Relaxed structures from a DFT study of one Mg atom on free-standing monolayer 1H-TaS2 with one Ta vacancy

They can include metastable forms and reference structures, such as a clean host or a free molecule. Learned potentials proposed many of the starting structures, and made any amorphous part.

A slab (MgS32Ta15), relaxed in rev-vdW-DF2:
48
Lattice="13.3021 0 0 -6.6511 11.52 0 0 0 17" pbc="T T F"
S 3.309 1.993 6.435
S -3.278 7.653 6.388
S 6.589 7.673 6.435
S -1.607 10.549 6.387
S 6.722 1.934 6.487
S 8.345 4.748 6.485
S -1.681 4.785 6.542
S 1.686 4.807 6.464
S 5.033 4.785 6.468
S 0.023 7.677 6.501
S 3.341 7.673 6.466
S 1.676 10.599 6.543
S 0.018 1.925 6.641
S 5.003 10.559 6.643
S 10.077 1.873 6.696
S -5.034 10.596 6.661
Ta 3.496 0.112 7.92
Ta 8.311 8.451 7.92
Ta 6.603 0.038 8.044
Ta 5.039 2.87 8.036
Ta 6.697 5.738 8.037
Ta 3.344 5.759 7.995
Ta 9.928 5.797 8.044
Ta -1.676 8.659 7.996
Ta 8.318 2.89 8.099
Ta 1.601 2.955 8.074
Ta 0.031 5.731 8.06
Ta 1.712 8.644 8.061
Ta 4.903 8.672 8.076
Ta -1.49 2.961 8.166
Ta 3.353 11.345 8.165
S -5.35 10.778 8.742
S 3.314 1.905 9.578
S 6.662 1.917 9.642
S 5.015 4.796 9.584
S 8.331 4.809 9.644
S -1.701 4.942 9.631
S 1.74 4.886 9.612
S 3.299 7.587 9.611
S -0.026 7.705 9.567
S 6.667 7.713 9.58
S -3.34 7.754 9.579
S 1.53 10.539 9.631
S -1.726 10.553 9.58
S 10.067 1.879 9.716
S 0.113 2.471 10.029
S 4.577 10.202 10.031
Mg 12.054 0.731 10.613

A slab (MgS32Ta15), relaxed in rev-vdW-DF2:
48
Lattice="13.3021 0 0 -6.6511 11.52 0 0 0 17" pbc="T T F"
S 6.644 1.911 6.929
S -0.001 2.023 6.874
S -1.686 4.822 6.935
S 1.685 4.816 6.926
S 4.978 4.805 6.922
S 8.318 4.81 6.928
S -3.323 7.656 6.928
S 3.321 7.651 6.925
S -4.906 10.513 6.871
S 4.898 10.509 6.872
S -1.641 10.57 6.929
S 1.632 10.569 6.934
S 3.302 1.905 6.972
S 9.989 1.913 6.978
S -0.001 7.68 6.992
S 6.652 7.707 6.969
Mg -0.002 0.001 8.501
Ta -1.588 2.897 8.501
Ta 1.603 2.904 8.502
Ta 5.008 2.908 8.5
Ta 8.267 2.907 8.5
Ta 0.011 5.694 8.501
Ta 6.636 5.729 8.499
Ta -3.321 5.768 8.5
Ta 3.323 5.761 8.5
Ta -4.939 8.695 8.498
Ta -1.717 8.672 8.5
Ta 1.725 8.664 8.5
Ta 4.938 8.681 8.498
Ta -3.348 11.45 8.501
Ta 3.348 11.447 8.5
Ta -0.005 11.512 8.499
S 3.303 1.905 10.03
S 9.989 1.913 10.023
S -0.001 7.681 10.008
S 6.652 7.708 10.027
S 6.645 1.911 10.071
S -0.001 2.024 10.129
S -1.686 4.823 10.066
S 1.686 4.818 10.075
S 4.979 4.806 10.078
S 8.318 4.81 10.071
S -3.323 7.657 10.07
S 3.322 7.653 10.073
S -4.906 10.512 10.129
S 4.898 10.509 10.127
S -1.641 10.57 10.071
S 1.632 10.569 10.066

A slab (MgS32Ta15), relaxed in rev-vdW-DF2:
48
Lattice="13.3021 0 0 -6.6511 11.52 0 0 0 17" pbc="T T F"
S 3.319 1.94 6.929
S 6.69 1.911 6.918
S 10.013 1.899 6.943
S -0.01 2.083 6.908
S -1.663 4.846 6.925
S 1.649 4.829 6.937
S 8.341 4.771 6.918
S -3.279 7.664 6.88
S -0.017 7.69 6.896
S 3.294 7.678 6.937
S 6.631 7.676 6.929
S -1.625 10.528 6.88
S 1.623 10.538 6.925
S 4.842 10.487 6.909
S 4.993 4.797 6.965
S -5.027 10.582 7.411
Ta 3.607 0.082 8.501
Mg 12.933 0.213 8.493
Ta 5.063 2.835 8.5
Ta 1.66 2.932 8.498
Ta 8.306 2.884 8.5
Ta -1.698 2.985 8.499
Ta 6.728 5.717 8.5
Ta -3.329 5.774 8.5
Ta -0.009 5.845 8.499
Ta 3.309 5.77 8.5
Ta 8.383 8.355 8.501
Ta -1.655 8.636 8.5
Ta 1.585 8.605 8.499
Ta 4.942 8.617 8.498
Ta -0.014 11.515 8.5
Ta 3.217 11.497 8.499
S -5.028 10.583 9.589
S 4.993 4.797 10.034
S 3.318 1.941 10.07
S 6.69 1.911 10.081
S 10.014 1.899 10.055
S -0.01 2.08 10.085
S -1.663 4.845 10.073
S 1.649 4.827 10.061
S 8.341 4.77 10.081
S -3.279 7.663 10.12
S -0.017 7.69 10.104
S 3.295 7.678 10.061
S 6.629 7.676 10.07
S -1.625 10.528 10.12
S 1.624 10.538 10.073
S 4.845 10.489 10.085

A slab (S32Ta15, net moment 1.2 μB), relaxed in rev-vdW-DF2:
47
Lattice="13.3021 0 0 -6.6511 11.52 0 0 0 17" pbc="T T F"
S -4.872 10.534 6.848
S 6.677 1.933 6.936
S 0.035 2.037 6.855
S -1.65 4.831 6.943
S 1.721 4.827 6.933
S 5.02 4.823 6.923
S 8.351 4.833 6.936
S -3.298 7.689 6.937
S 3.368 7.678 6.933
S 4.94 10.533 6.854
S -1.621 10.594 6.936
S 1.678 10.596 6.942
S 3.33 1.922 6.97
S 10.025 1.934 6.982
S 0.037 7.7 6.995
S 6.687 7.737 6.971
Ta 6.679 0.009 8.5
Ta -1.499 2.87 8.499
Ta 1.599 2.885 8.5
Ta 5.013 2.919 8.5
Ta 8.322 2.916 8.5
Ta 0.047 5.702 8.5
Ta -3.285 5.793 8.5
Ta 3.366 5.778 8.5
Ta 6.665 5.78 8.5
Ta -1.684 8.695 8.5
Ta 1.773 8.692 8.5
Ta -4.917 8.78 8.5
Ta 4.987 8.757 8.501
Ta 3.452 11.444 8.499
Ta -3.374 11.451 8.5
S 3.33 1.922 10.03
S 10.025 1.934 10.017
S 0.038 7.7 10.005
S 6.687 7.737 10.03
S 6.677 1.933 10.064
S 0.035 2.037 10.144
S -1.65 4.83 10.057
S 1.721 4.826 10.067
S 5.02 4.823 10.077
S 8.351 4.833 10.064
S -3.298 7.688 10.063
S 3.368 7.678 10.067
S 4.94 10.533 10.145
S -1.621 10.594 10.064
S 1.679 10.596 10.058
S -4.872 10.534 10.152
